Relaxed structures from a DFT study of these cases:
- methoxo(methyl)bis(methylcyclopentadienyl)hafnium adsorbed on a full inhibitor layer of acetic acid (bound by AcOH + OH* → C2H3O2* + H2O; 6.7 per nm²) on amorphous HfO2 with 6.7 OH per nm²
- the reaction [C2H3O2]* + Hf(MeCp)2Me(OMe) → Me* + [C2H3O2]Hf(MeCp)2(OMe)* (Hf(MeCp)2Me(OMe) = methoxo(methyl)bis(methylcyclopentadienyl)hafnium) at a full inhibitor layer of acetic acid (bound by AcOH + OH* → C2H3O2* + H2O; 6.7 per nm²) on amorphous HfO2 with 6.7 OH per nm²
- methoxo(methyl)bis(methylcyclopentadienyl)hafnium adsorbed on a full inhibitor layer of acetic acid (bound by AcOH + OH* → C2H3O2* + H2O; 6.7 per nm²), less one molecule per cell, on amorphous HfO2 with 6.7 OH per nm²
- the reaction O-H* + Hf(MeCp)2Me(OMe) → O-Hf(MeCp)2Me* + MeOH (Hf(MeCp)2Me(OMe) = methoxo(methyl)bis(methylcyclopentadienyl)hafnium) at a full inhibitor layer of acetic acid (bound by AcOH + OH* → C2H3O2* + H2O; 6.7 per nm²), less one molecule per cell, on amorphous HfO2 with 6.7 OH per nm²
- the reaction [C2H3O2]* + Hf(MeCp)2Me(OMe) → Me* + [C2H3O2]Hf(MeCp)2(OMe)* (Hf(MeCp)2Me(OMe) = methoxo(methyl)bis(methylcyclopentadienyl)hafnium) at a full inhibitor layer of acetic acid (bound by AcOH + OH* → C2H3O2* + H2O; 6.7 per nm²), less one molecule per cell, on amorphous HfO2 with 6.7 OH per nm²
- the reaction O-H* + Hf(MeCp)2Me(OMe) → O-Hf(MeCp)2(OMe)* + CH4 (Hf(MeCp)2Me(OMe) = methoxo(methyl)bis(methylcyclopentadienyl)hafnium) at a full inhibitor layer of acetic acid (bound by AcOH + OH* → C2H3O2* + H2O; 6.7 per nm²), less one molecule per cell, on amorphous HfO2 with 6.7 OH per nm²

They can include metastable forms and reference structures, such as a clean host or a free molecule. Learned potentials proposed many of the starting structures, and made any amorphous part.

A slab (C28H48Hf29O71), relaxed in r2SCAN+rVV10 with the first 49 atoms held:
176
Lattice="11.0452 0 0 -0.3012 10.8186 0 0 0 35" pbc="T T F"
H 3.936 6.808 6
O 4.147 7.473 6.655
H 0.503 1.544 7.021
H 2.618 3.776 7.005
O 1.034 0.885 7.479
O 1.971 3.436 7.627
H 6.892 8.544 7.691
O 1.544 9.102 7.869
O 9.528 8.735 8.066
Hf 3.057 7.979 8.209
H 4.377 10.627 8.22
O 2.018 6.307 8.3
O 4.565 9.685 8.311
O 6.901 8.257 8.61
Hf -0.088 9.996 8.559
O 10.165 4.413 8.75
Hf 2.333 1.742 8.914
O 4.261 1.958 8.916
Hf 1.026 4.792 8.981
H 6.879 6.044 8.958
O 9.872 0.572 9.287
O 6.962 5.309 9.578
O 7.571 2.533 9.751
Hf 8.725 8.243 9.782
O 1.72 0.124 9.932
Hf 5.617 9.168 10.042
O 1.548 3.061 10.13
Hf 8.717 4.309 10.109
O 3.958 7.954 10.117
Hf 5.618 2.347 10.356
O 9.403 6.454 10.389
O 10.53 9.066 10.431
O 5.564 0.263 10.567
Hf 8.797 1.012 10.78
O 7.66 9.826 10.836
O 0.983 5.385 10.872
O 5.046 4.194 10.951
O 6.887 7.56 10.973
O 9.74 2.813 11.216
Hf 6.206 5.764 11.69
O 1.466 8.172 11.661
Hf 0.733 10.249 11.7
Hf -0.152 6.857 11.828
Hf 0.517 3.438 11.92
O 7.726 4.499 11.956
O 4.279 2.079 12.061
O 6.846 1.814 12.203
Hf 3.387 7.977 12.179
O 5.192 9.052 12.168
O 9.982 0.184 12.221
O 1.007 1.486 12.306
O 4.184 6.106 12.336
O 10.285 5.026 12.556
O 2.814 10.166 12.576
Hf 5.185 0.295 12.67
Hf 4 4.008 12.671
O 9.4 8.098 12.777
Hf 7.396 8.688 12.773
O 2.118 3.858 13.246
O 6.766 6.832 13.473
O 6.681 10.465 13.499
Hf 7.419 3.106 13.641
O 5.632 4.114 13.712
O 0.419 9.896 13.681
Hf 10.782 1.08 13.943
O 0.42 6.846 13.918
O 8.813 1.713 14.21
O -0.063 3.128 14.199
O 3.012 8.047 14.228
Hf 10.186 5.092 14.525
O 4.332 0.288 14.616
Hf 2.193 10.091 14.654
O 8.224 4.635 14.801
Hf 10.131 8.594 14.843
O 7.95 8.77 14.847
O 1.623 1.204 15.002
H 5.717 4.732 15.125
Hf 7.968 0.112 15.193
O 6.506 1.848 15.172
Hf 1.851 3.337 15.269
O 9.664 10.565 15.289
O 3.14 5.133 15.367
Hf 7.37 6.624 15.41
O 9.391 6.743 15.373
Hf 1.864 6.802 15.422
O 0.704 5.027 15.77
O 1.066 8.722 15.758
O 5.895 5.174 16.016
O 3.796 2.883 16.116
O 5.692 7.902 16.092
Hf 4.961 1.303 16.215
O 5.874 10.109 16.241
C 5.65 8.948 16.758
O 9.678 8.629 17.074
O 2.931 10.8 17.065
O 8.259 0.81 17.224
Hf 4.235 4.823 17.164
O 1.037 2.859 17.251
O 3.2 6.859 17.318
H 0.576 0.335 17.35
O 7.895 7.309 17.402
H 0.655 9.486 17.599
O 1.052 7.011 17.672
C 8.928 7.941 17.797
O 6.215 1.311 17.962
C 1.148 3.854 18.033
C 0.777 10.476 18.046
C 7.478 1.264 18.098
O 2.226 4.5 18.144
C 2.193 6.982 18.144
C 2.212 10.8 18.117
H 10.586 5.157 18.214
C 5.368 8.938 18.226
H 4.595 9.665 18.468
O 5.377 5.871 18.601
H 5.111 7.938 18.558
H 6.285 9.274 18.722
H 10.225 3.548 18.846
C -0.056 4.318 18.789
H 4.017 2.405 18.909
C 4.561 3.353 18.9
O 7.363 4.91 19.026
H 0.312 10.508 19.028
H 5.593 3.169 19.188
O 3.057 0.221 19.252
H 7.972 2.896 19.324
C 6.418 5.621 19.337
C 9.235 7.866 19.271
H 9.121 1.526 19.425
C 8.073 1.805 19.357
H 10.263 8.174 19.45
H 9.058 6.849 19.625
C 2.465 7.125 19.6
H 0.479 1.767 19.66
H 4.122 3.981 19.688
H 0.202 4.688 19.78
H 8.554 8.529 19.813
H 3.416 6.66 19.856
H 2.512 8.189 19.85
H 5.532 0.713 19.99
H 7.523 1.458 20.231
H 1.643 6.685 20.162
H 2.452 3.371 20.485
H 6.377 7.394 20.549
C 0.844 1.836 20.673
C 6.376 6.311 20.689
H 9.935 10.363 20.877
C 5.255 0.465 21.003
H 4.773 9.059 20.961
C 1.888 2.697 21.111
H 5.447 6.05 21.205
Hf 2.783 0.383 21.33
H 7.231 6.024 21.298
C 4.684 9.987 21.507
O 1.62 9.508 21.646
H 0.093 8.138 21.693
C 10.268 0.147 21.786
H 9.322 0.691 21.848
C 0.364 1.105 21.779
H 5.023 2.469 21.906
C 4.951 1.397 22.01
C 0.965 8.454 22.276
H 1.63 7.591 22.387
C 2.068 2.481 22.488
H 10.016 10.293 22.641
C 4.235 10.108 22.843
C 1.157 1.472 22.897
C 4.486 0.67 23.146
H 2.789 2.978 23.118
H 3.754 8.058 23.214
H 0.621 8.746 23.275
C 3.914 8.982 23.768
H 1.05 1.074 23.897
H 4.181 1.09 24.093
H 3.022 9.182 24.365
H 4.742 8.814 24.462

A slab (C28H48Hf29O71), relaxed in r2SCAN+rVV10 with the first 49 atoms held:
176
Lattice="11.0452 0 0 -0.3012 10.8186 0 0 0 35" pbc="T T F"
H 3.936 6.808 6
O 4.147 7.473 6.655
H 0.503 1.544 7.021
H 2.618 3.776 7.005
O 1.034 0.885 7.479
O 1.971 3.436 7.627
H 6.892 8.544 7.691
O 1.544 9.102 7.869
O 9.528 8.735 8.066
Hf 3.057 7.979 8.209
H 4.377 10.627 8.22
O 2.018 6.307 8.3
O 4.565 9.685 8.311
O 6.901 8.257 8.61
Hf -0.088 9.996 8.559
O 10.165 4.413 8.75
Hf 2.333 1.742 8.914
O 4.261 1.958 8.916
Hf 1.026 4.792 8.981
H 6.879 6.044 8.958
O 9.872 0.572 9.287
O 6.962 5.309 9.578
O 7.571 2.533 9.751
Hf 8.725 8.243 9.782
O 1.72 0.124 9.932
Hf 5.617 9.168 10.042
O 1.548 3.061 10.13
Hf 8.717 4.309 10.109
O 3.958 7.954 10.117
Hf 5.618 2.347 10.356
O 9.403 6.454 10.389
O 10.53 9.066 10.431
O 5.564 0.263 10.567
Hf 8.797 1.012 10.78
O 7.66 9.826 10.836
O 0.983 5.385 10.872
O 5.046 4.194 10.951
O 6.887 7.56 10.973
O 9.74 2.813 11.216
Hf 6.206 5.764 11.69
O 1.466 8.172 11.661
Hf 0.733 10.249 11.7
Hf -0.152 6.857 11.828
Hf 0.517 3.438 11.92
O 7.726 4.499 11.956
O 4.279 2.079 12.061
O 6.846 1.814 12.203
Hf 3.387 7.977 12.179
O 5.192 9.052 12.168
O 9.982 0.184 12.221
O 1.006 1.486 12.306
O 4.183 6.107 12.336
O 10.284 5.026 12.556
O 2.815 10.166 12.576
Hf 5.185 0.295 12.67
Hf 4 4.008 12.671
O 9.399 8.098 12.778
Hf 7.396 8.688 12.773
O 2.117 3.857 13.247
O 6.765 6.831 13.472
O 6.682 10.465 13.5
Hf 7.417 3.107 13.641
O 5.631 4.114 13.712
O 0.419 9.896 13.681
Hf 10.782 1.081 13.943
O 0.419 6.845 13.917
O 8.812 1.714 14.21
O -0.064 3.128 14.2
O 3.012 8.047 14.228
Hf 10.186 5.092 14.525
O 4.332 0.286 14.616
Hf 2.193 10.089 14.654
O 8.223 4.638 14.8
Hf 10.13 8.594 14.843
O 7.949 8.767 14.848
O 1.624 1.205 15.001
H 5.718 4.731 15.133
Hf 7.968 0.114 15.194
O 6.505 1.848 15.171
Hf 1.851 3.337 15.269
O 9.664 10.565 15.288
O 3.14 5.132 15.368
Hf 7.372 6.625 15.41
O 9.392 6.743 15.377
Hf 1.863 6.8 15.421
O 0.705 5.028 15.769
O 1.065 8.72 15.758
O 5.897 5.174 16.022
O 3.796 2.883 16.122
O 5.689 7.903 16.091
Hf 4.96 1.302 16.215
O 5.875 10.11 16.244
C 5.645 8.948 16.758
O 9.673 8.633 17.075
O 2.925 10.801 17.064
O 8.258 0.818 17.223
Hf 4.234 4.823 17.17
O 1.038 2.859 17.25
O 3.193 6.859 17.318
H 0.57 0.336 17.355
O 7.892 7.31 17.404
H 0.656 9.486 17.594
O 1.046 7.011 17.671
C 8.924 7.945 17.798
O 6.212 1.311 17.962
C 1.145 3.855 18.032
C 0.773 10.474 18.047
C 7.475 1.265 18.099
O 2.223 4.5 18.148
C 2.186 6.981 18.144
C 2.207 10.805 18.116
H 10.588 5.164 18.212
C 5.356 8.937 18.225
H 4.59 9.673 18.466
O 5.373 5.875 18.606
H 5.088 7.94 18.553
H 6.276 9.261 18.724
H 10.217 3.551 18.829
C -0.062 4.319 18.784
H 4.018 2.408 18.912
C 4.562 3.356 18.905
H 0.31 10.499 19.029
O 7.357 4.921 19.061
O 3.051 0.236 19.249
H 5.596 3.171 19.185
H 7.953 2.886 19.348
C 9.227 7.877 19.273
H 9.117 1.527 19.429
C 8.065 1.795 19.364
C 6.41 5.638 19.353
H 10.258 8.178 19.451
H 9.041 6.865 19.635
C 2.457 7.127 19.6
H 0.446 1.756 19.672
H 4.13 3.981 19.7
H 0.192 4.681 19.779
H 2.514 8.191 19.845
H 8.552 8.552 19.809
H 3.403 6.653 19.857
H 5.534 0.658 19.983
H 7.518 1.429 20.233
H 1.63 6.697 20.161
H 2.445 3.357 20.442
H 6.38 7.434 20.529
C 0.828 1.837 20.678
C 6.359 6.354 20.692
H 9.9 10.389 20.938
C 5.249 0.423 20.997
H 4.729 9.02 20.975
C 1.885 2.697 21.087
H 5.42 6.118 21.2
Hf 2.774 0.386 21.327
H 7.203 6.068 21.318
C 4.654 9.955 21.512
O 1.586 9.521 21.63
H 0.039 8.175 21.701
C 10.252 0.183 21.839
C 0.358 1.128 21.802
H 9.313 0.74 21.909
H 5.05 2.44 21.882
C 4.958 1.37 21.996
H 1.587 7.59 22.338
C 0.934 8.466 22.262
C 2.086 2.5 22.463
H 10.007 10.339 22.702
C 4.205 10.095 22.847
C 1.175 1.501 22.901
C 4.479 0.661 23.136
H 2.821 3.002 23.074
H 3.658 8.065 23.238
H 0.626 8.747 23.277
C 3.865 8.985 23.783
H 1.078 1.121 23.91
H 4.18 1.095 24.079
H 2.996 9.22 24.401
H 4.704 8.789 24.457
